Relaxed structures: I-42d CuBSe2(110) on P2/c MgWO4(110)

2 cells of CuBSe2(110) on 2 of MgWO4(110), with [1-10] along [1-10]; the film is strained by +1.8% and −1.8% in the plane and −0.3% along its normal. The learned potential PET-MAD placed the film on the substrate, for up to three pairs of terminations. DFT then relaxed up to 6 Å on each side of the interface, with the rest of the substrate held and the rest of the film rigid, and the same atoms of each slab alone.

The interface (20 B, 20 Cu, 24 Mg, 96 O, 40 Se and 24 W atoms), relaxed in r2SCAN+rVV10:
224
Lattice="-0.0356 7.3233 0 -9.8153 0 0 0 0 53.76" pbc="T T F"
O -5.675 1.623 6.742
O -0.767 1.623 6.742
O -6.195 5.766 6.654
O -1.287 5.766 6.654
Mg -5.922 3.64 7.313
Mg -1.015 3.64 7.313
W -6.194 0.046 7.462
W -1.287 0.046 7.462
O -7.866 0.399 7.852
O -2.958 0.399 7.852
O -9.114 4.314 7.953
O -4.206 4.314 7.953
O -5.393 7.082 9.024
O -0.485 7.082 9.024
O -6.899 3.335 9.056
O -1.992 3.335 9.056
W -8.479 4.274 9.598
W -3.571 4.274 9.598
Mg -8.534 0.541 9.722
Mg -3.627 0.541 9.722
O -9.391 2.377 9.89
O -4.483 2.377 9.89
O -7.771 5.898 9.858
O -2.863 5.898 9.858
O -5.141 4.605 10.64
O -0.233 4.605 10.64
O -6.806 1.111 10.725
O -1.898 1.111 10.725
W -6.03 2.708 10.945
W -1.123 2.708 10.945
Mg -6.077 6.408 10.888
Mg -1.169 6.408 10.888
O -7.58 3.671 11.436
O -2.672 3.671 11.436
O -9.251 0.013 11.609
O -4.343 0.013 11.609
O -5.31 2.607 12.581
O -0.402 2.607 12.581
O -6.983 6.281 12.718
O -2.075 6.281 12.718
W -8.535 7.255 13.229
W -3.627 7.255 13.229
Mg -8.517 3.538 13.275
Mg -3.61 3.538 13.275
O -7.763 1.552 13.451
O -2.856 1.552 13.451
O -9.437 5.346 13.489
O -4.529 5.346 13.489
O -5.144 0.247 14.283
O -0.236 0.247 14.283
O -6.817 4.041 14.32
O -1.909 4.041 14.32
Mg -6.063 2.055 14.497
Mg -1.156 2.055 14.497
W -6.081 5.661 14.543
W -1.173 5.661 14.543
O -7.633 6.636 15.053
O -2.726 6.636 15.053
O -9.271 2.985 15.19
O -4.363 2.985 15.19
O -5.345 5.57 16.176
O -0.437 5.57 16.176
O -6.983 1.92 16.313
O -2.075 1.92 16.313
W -8.535 2.894 16.823
W -3.627 2.894 16.823
Mg -8.553 6.501 16.869
Mg -3.645 6.501 16.869
O -7.799 4.515 17.046
O -2.891 4.515 17.046
O -9.437 0.985 17.083
O -4.529 0.985 17.083
O -5.18 3.209 17.877
O -0.272 3.209 17.877
O -6.853 7.003 17.915
O -1.945 7.003 17.915
W -6.081 1.3 18.137
W -1.173 1.3 18.137
Mg -6.099 5.017 18.091
Mg -1.191 5.017 18.091
O -7.633 2.275 18.647
O -2.726 2.275 18.647
O -9.306 5.948 18.784
O -4.399 5.948 18.784
O -5.345 1.209 19.77
O -0.437 1.209 19.77
O -7.018 4.882 19.907
O -2.111 4.882 19.907
W -8.571 5.857 20.418
W -3.663 5.857 20.418
Mg -8.553 2.14 20.463
Mg -3.645 2.14 20.463
O -7.799 0.154 20.64
O -2.891 0.154 20.64
O -9.472 3.948 20.677
O -4.564 3.948 20.677
O -6.853 2.642 21.509
O -1.945 2.642 21.509
O -5.215 6.172 21.472
O -0.308 6.172 21.472
Mg -6.099 0.657 21.686
Mg -1.191 0.657 21.686
W -6.117 4.263 21.731
W -1.209 4.263 21.731
O -7.669 5.237 22.242
O -2.761 5.237 22.242
O -9.306 1.587 22.379
O -4.399 1.587 22.379
O -5.368 4.184 23.362
O -0.475 4.165 23.362
O -7.027 0.514 23.53
O -2.127 0.521 23.493
W -3.687 1.441 24.015
W -8.587 1.455 24.008
Mg -8.571 5.075 24.08
Mg -3.67 5.1 24.062
O -7.843 3.074 24.235
O -9.493 6.883 24.228
O -2.975 3.075 24.296
O -4.6 6.889 24.288
O -5.233 1.785 25.065
O -0.317 1.788 25.067
O -1.994 5.579 25.071
Mg -6.09 3.61 25.202
O -6.894 5.581 25.159
Mg -1.251 3.603 25.256
W -1.234 7.189 25.315
W -6.164 7.22 25.389
O -7.692 0.809 25.943
O -2.74 0.802 25.901
O -9.372 4.334 26.084
O -4.5 4.44 26.217
O -6.984 3.397 26.927
O -0.425 7.059 26.855
O -5.363 7.158 26.941
O -2.046 3.891 27.101
W -8.437 4.089 27.575
Mg -3.566 0.437 27.729
W -3.662 4.042 27.736
Mg -8.55 0.374 27.781
O -4.042 2.329 28.053
O -8.32 5.751 28.164
O -9.143 2.6 28.543
O -3.865 5.822 28.667
Se -1.31 0.707 29.475
Se -6.059 4.257 29.643
B -0.116 2.343 29.74
Se -6.194 0.298 29.833
B -4.776 5.796 29.787
Cu -4.922 2.254 30.023
Se -1.426 4.026 29.983
Cu -0.303 6.084 30.14
Se -8.599 2.165 31.438
Cu -2.27 0.439 31.632
B -7.308 0.509 31.595
Se -3.677 5.85 31.59
Cu -7.274 4.097 31.674
B -2.453 4.183 31.762
Se -8.527 6.1 31.834
Se -3.575 2.429 31.91
Se -6.112 0.647 33.327
Se -1.164 4.283 33.392
Cu -9.725 2.295 33.521
B -4.846 2.277 33.546
B -9.751 5.945 33.544
Cu -4.915 5.984 33.588
Se -1.13 0.292 33.709
Se -6.084 3.953 33.711
Se -3.615 2.116 35.226
Se -8.54 5.777 35.226
Cu -7.267 0.449 35.402
B -2.378 0.448 35.398
B -7.303 4.109 35.398
Cu -2.377 4.111 35.402
Se -8.522 2.437 35.57
Se -3.632 6.098 35.57
Se -1.153 0.605 37.086
Se -6.079 4.267 37.086
B -9.748 2.276 37.258
Cu -4.821 2.282 37.258
Cu -9.747 5.944 37.258
B -4.858 5.938 37.258
Se -6.057 0.285 37.43
Se -1.167 3.946 37.43
Se -8.523 2.116 38.946
Se -3.633 5.777 38.946
B -7.285 0.448 39.117
Cu -2.359 0.449 39.121
Cu -7.285 4.111 39.121
B -2.395 4.109 39.117
Se -3.615 2.437 39.289
Se -8.54 6.098 39.289
Se -6.061 0.605 40.806
Se -1.171 4.267 40.806
Cu -9.729 2.282 40.977
B -4.84 2.276 40.977
B -9.766 5.938 40.977
Cu -4.839 5.944 40.977
Se -1.149 0.285 41.15
Se -6.075 3.946 41.15
Se -3.604 2.116 42.691
Se -8.529 5.777 42.691
B -2.374 0.432 42.823
Cu -7.275 0.477 42.826
B -7.3 4.094 42.823
Cu -2.385 4.139 42.826
Se -8.554 2.45 42.996
Se -3.665 6.112 42.996
Se -1.136 0.585 44.485
Se -6.061 4.246 44.485
B -9.824 2.32 44.689
B -4.934 5.982 44.689
Se -6.065 0.388 44.876
Cu -4.546 2.389 44.935
Se -1.175 4.05 44.876
Cu -9.471 6.05 44.935
B -7.72 0.26 46.037
B -2.83 3.922 46.037
Cu -2.756 0.488 46.134
Cu -7.681 4.15 46.134
Se -8.705 2.031 46.398
Se -3.815 5.692 46.398
Se -3.507 2.455 47.086
Se -8.432 6.117 47.086

The strained slab of I-42d CuBSe2(110) alone (20 B, 20 Cu and 40 Se atoms), relaxed in r2SCAN+rVV10:
80
Lattice="-0.0356 7.3233 0 -9.8153 0 0 0 0 32" pbc="T T F"
Se -1.014 0.614 7.085
Se -5.939 4.275 7.085
Se -6.211 0.175 7.791
Se -1.321 3.837 7.79
Cu -5.183 2.307 8.032
Cu -0.294 5.969 8.032
B -0.349 2.055 8.186
B -5.275 5.716 8.186
Cu -2.048 0.557 9.222
Cu -6.973 4.219 9.222
Se -8.481 2.205 9.314
Se -3.591 5.867 9.314
B -7.318 0.483 9.506
B -2.428 4.144 9.506
Se -3.567 2.408 9.698
Se -8.492 6.069 9.698
Se -6.056 0.599 11.194
Se -1.166 4.261 11.194
B -4.804 2.242 11.363
Cu -9.718 2.286 11.356
B -9.729 5.904 11.363
Cu -4.828 5.947 11.357
Se -1.117 0.262 11.489
Se -6.043 3.924 11.489
Se -3.583 2.102 13.039
Se -8.509 5.764 13.039
Cu -7.235 0.435 13.214
B -2.346 0.434 13.21
B -7.271 4.096 13.21
Cu -2.346 4.097 13.214
Se -8.491 2.423 13.383
Se -3.601 6.085 13.383
Se -1.122 0.592 14.899
Se -6.047 4.253 14.899
B -9.716 2.263 15.07
Cu -4.79 2.268 15.07
Cu -9.715 5.93 15.07
B -4.826 5.924 15.07
Se -6.026 0.271 15.243
Se -1.136 3.933 15.243
Se -8.491 2.102 16.758
Se -3.601 5.764 16.758
B -7.254 0.434 16.929
Cu -2.328 0.435 16.934
Cu -7.253 4.097 16.934
B -2.364 4.096 16.929
Se -3.583 2.423 17.102
Se -8.509 6.085 17.102
Se -6.029 0.592 18.618
Se -1.139 4.253 18.618
Cu -9.697 2.268 18.789
B -4.809 2.263 18.79
B -9.734 5.924 18.79
Cu -4.808 5.93 18.789
Se -1.118 0.271 18.962
Se -6.043 3.933 18.962
Se -3.572 2.102 20.504
Se -8.497 5.764 20.504
B -2.343 0.419 20.635
Cu -7.243 0.464 20.638
B -7.268 4.08 20.635
Cu -2.353 4.125 20.638
Se -8.523 2.437 20.809
Se -3.633 6.098 20.809
Se -1.104 0.571 22.297
Se -6.03 4.233 22.297
B -9.793 2.307 22.502
B -4.903 5.968 22.502
Se -6.033 0.374 22.689
Cu -4.514 2.375 22.747
Se -1.143 4.036 22.689
Cu -9.44 6.037 22.747
B -7.689 0.247 23.849
B -2.799 3.908 23.849
Cu -2.724 0.474 23.946
Cu -7.65 4.136 23.946
Se -8.674 2.017 24.21
Se -3.784 5.679 24.21
Se -3.475 2.442 24.898
Se -8.401 6.103 24.898

The interface (20 B, 20 Cu, 24 Mg, 96 O, 40 Se and 24 W atoms), relaxed in r2SCAN+rVV10:
224
Lattice="-0.0356 7.3233 0 -9.8153 0 0 0 0 56" pbc="T T F"
O -9.12 4.562 7.249
O -4.212 4.562 7.249
O -6.928 3.343 8.487
O -2.021 3.343 8.487
W -8.438 4.323 8.782
W -3.53 4.323 8.782
O -7.752 6.041 9.138
O -2.844 6.041 9.138
O -9.291 2.422 9.19
O -4.383 2.422 9.19
Mg -8.338 0.68 9.348
Mg -3.431 0.68 9.348
O -6.551 1.077 10.002
O -1.643 1.077 10.002
O -5.103 4.629 9.966
O -0.196 4.629 9.966
W -5.972 2.811 10.283
W -1.065 2.811 10.283
Mg -6.131 6.301 10.376
Mg -1.224 6.301 10.376
O -7.484 3.688 10.889
O -2.576 3.688 10.889
O -9.265 7.303 11.002
O -4.357 7.303 11.002
O -5.254 2.617 11.931
O -0.347 2.617 11.931
O -6.997 6.275 12.15
O -2.089 6.275 12.15
Mg -8.494 3.545 12.631
Mg -3.587 3.545 12.631
W -8.544 7.258 12.653
W -3.636 7.258 12.653
O -7.75 1.538 12.839
O -2.843 1.538 12.839
O -9.45 5.347 12.895
O -4.543 5.347 12.895
O -5.144 0.247 13.69
O -0.236 0.247 13.69
O -6.817 4.041 13.727
O -1.909 4.041 13.727
Mg -6.063 2.055 13.904
Mg -1.156 2.055 13.904
W -6.081 5.661 13.949
W -1.173 5.661 13.949
O -7.633 6.636 14.46
O -2.726 6.636 14.46
O -9.271 2.985 14.597
O -4.363 2.985 14.597
O -5.345 5.57 15.583
O -0.437 5.57 15.583
O -6.983 1.92 15.72
O -2.075 1.92 15.72
W -8.535 2.894 16.23
W -3.627 2.894 16.23
Mg -8.553 6.501 16.276
Mg -3.645 6.501 16.276
O -9.437 0.985 16.49
O -4.529 0.985 16.49
O -7.799 4.515 16.452
O -2.891 4.515 16.452
O -5.18 3.209 17.284
O -0.272 3.209 17.284
O -6.853 7.003 17.322
O -1.945 7.003 17.322
W -6.081 1.3 17.544
W -1.173 1.3 17.544
Mg -6.099 5.017 17.498
Mg -1.191 5.017 17.498
O -7.633 2.275 18.054
O -2.726 2.275 18.054
O -9.306 5.948 18.191
O -4.399 5.948 18.191
O -5.345 1.209 19.177
O -0.437 1.209 19.177
O -7.018 4.882 19.314
O -2.111 4.882 19.314
W -8.571 5.857 19.825
W -3.663 5.857 19.825
Mg -8.553 2.14 19.87
Mg -3.645 2.14 19.87
O -7.799 0.154 20.047
O -2.891 0.154 20.047
O -9.472 3.948 20.084
O -4.564 3.948 20.084
O -6.853 2.642 20.916
O -1.945 2.642 20.916
O -5.215 6.172 20.878
O -0.308 6.172 20.878
Mg -6.099 0.657 21.093
Mg -1.191 0.657 21.093
W -6.117 4.263 21.138
W -1.209 4.263 21.138
O -7.669 5.237 21.649
O -2.761 5.237 21.649
O -9.306 1.587 21.786
O -4.399 1.587 21.786
O -5.381 4.172 22.771
O -0.473 4.172 22.771
O -7.018 0.521 22.908
O -2.111 0.521 22.908
W -8.571 1.496 23.419
W -3.663 1.496 23.419
Mg -8.588 5.102 23.464
Mg -3.681 5.102 23.464
O -7.835 3.117 23.641
O -2.927 3.117 23.641
O -9.508 6.91 23.678
O -4.6 6.91 23.678
O -5.201 1.814 24.486
O -0.292 1.805 24.495
O -6.893 5.622 24.535
O -1.997 5.614 24.543
Mg -6.148 3.618 24.699
Mg -1.262 3.598 24.743
W -6.141 7.232 24.724
W -1.237 7.221 24.728
O -7.656 0.89 25.223
O -2.748 0.893 25.227
O -9.411 4.541 25.405
O -4.451 4.547 25.428
O -7.156 3.501 26.443
O -5.428 7.186 26.391
O -0.556 7.175 26.407
O -2.228 3.464 26.571
Mg -8.588 0.864 26.95
Mg -3.634 0.868 26.983
W -8.686 4.408 27.053
W -3.798 4.412 27.094
O -8.098 6.122 27.33
O -9.595 2.562 27.373
O -4.646 2.56 27.387
O -3.159 6.111 27.382
O -5.381 4.797 28.113
Mg -6.342 6.548 28.09
O -6.954 1.156 28.199
O -1.978 1.216 28.236
O -0.467 4.781 28.153
Mg -1.416 6.544 28.172
W -6.288 2.869 28.442
W -1.346 2.93 28.498
O -7.809 3.829 28.759
O -2.854 3.849 28.886
O -5.692 2.849 30.047
O -0.652 2.793 30.178
Se -3.618 0.799 30.931
Se -8.587 4.678 31.274
B -9.745 3.027 31.401
Se -8.409 1.326 31.529
Cu -4.603 2.832 31.7
Se -3.506 4.966 31.675
Cu -9.56 6.642 31.855
B -4.43 6.749 32.037
Cu -2.695 1.035 33.114
Se -1.238 2.966 33.12
Se -6.116 6.734 33.141
B -7.31 1.123 33.291
Cu -7.446 4.747 33.303
B -2.399 4.657 33.365
Se -6.099 2.801 33.506
Se -1.292 6.426 33.57
Se -8.542 0.94 35.006
Se -3.664 4.567 35.044
B -4.907 2.922 35.206
Cu -0.015 2.911 35.158
Cu -4.926 6.542 35.202
B -9.828 6.61 35.195
Se -3.677 1.246 35.345
Se -8.602 4.918 35.359
Se -6.13 3.083 36.879
Se -1.24 6.745 36.879
Cu -7.368 1.088 37.055
B -2.442 1.089 37.05
Cu -2.478 4.75 37.055
B -7.367 4.751 37.05
Se -1.223 2.762 37.223
Se -6.148 6.424 37.223
Se -3.666 0.932 38.739
Se -8.592 4.593 38.739
B -9.812 2.922 38.911
Cu -4.924 2.917 38.91
B -4.923 6.584 38.911
Cu -0.034 6.578 38.91
Se -8.578 1.252 39.083
Se -3.688 4.914 39.083
Se -1.222 3.083 40.598
Se -6.148 6.745 40.598
B -7.35 1.089 40.769
Cu -2.46 1.088 40.774
Cu -7.386 4.75 40.774
B -2.46 4.751 40.769
Se -6.13 2.762 40.942
Se -1.24 6.424 40.942
Se -8.574 0.932 42.458
Se -3.684 4.593 42.458
B -4.905 2.922 42.63
Cu -0.016 2.917 42.63
B -9.83 6.584 42.63
Cu -4.942 6.578 42.63
Se -3.67 1.252 42.802
Se -8.596 4.914 42.802
Se -6.141 3.083 44.344
Se -1.252 6.745 44.344
Cu -7.36 1.06 44.478
B -2.445 1.105 44.475
Cu -2.47 4.721 44.478
B -7.371 4.766 44.475
Se -1.191 2.748 44.649
Se -6.116 6.41 44.649
Se -3.684 0.952 46.137
Se -8.609 4.614 46.137
B -9.736 2.878 46.342
B -4.846 6.54 46.342
Se -8.57 1.149 46.529
Se -3.68 4.811 46.529
Cu -5.199 2.81 46.588
Cu -0.309 6.472 46.588
B -6.915 1.277 47.69
B -2.025 4.938 47.69
Cu -2.064 1.049 47.786
Cu -6.989 4.711 47.786
Se -1.04 3.168 48.051
Se -5.965 6.83 48.051
Se -6.238 2.743 48.738
Se -1.348 6.405 48.738
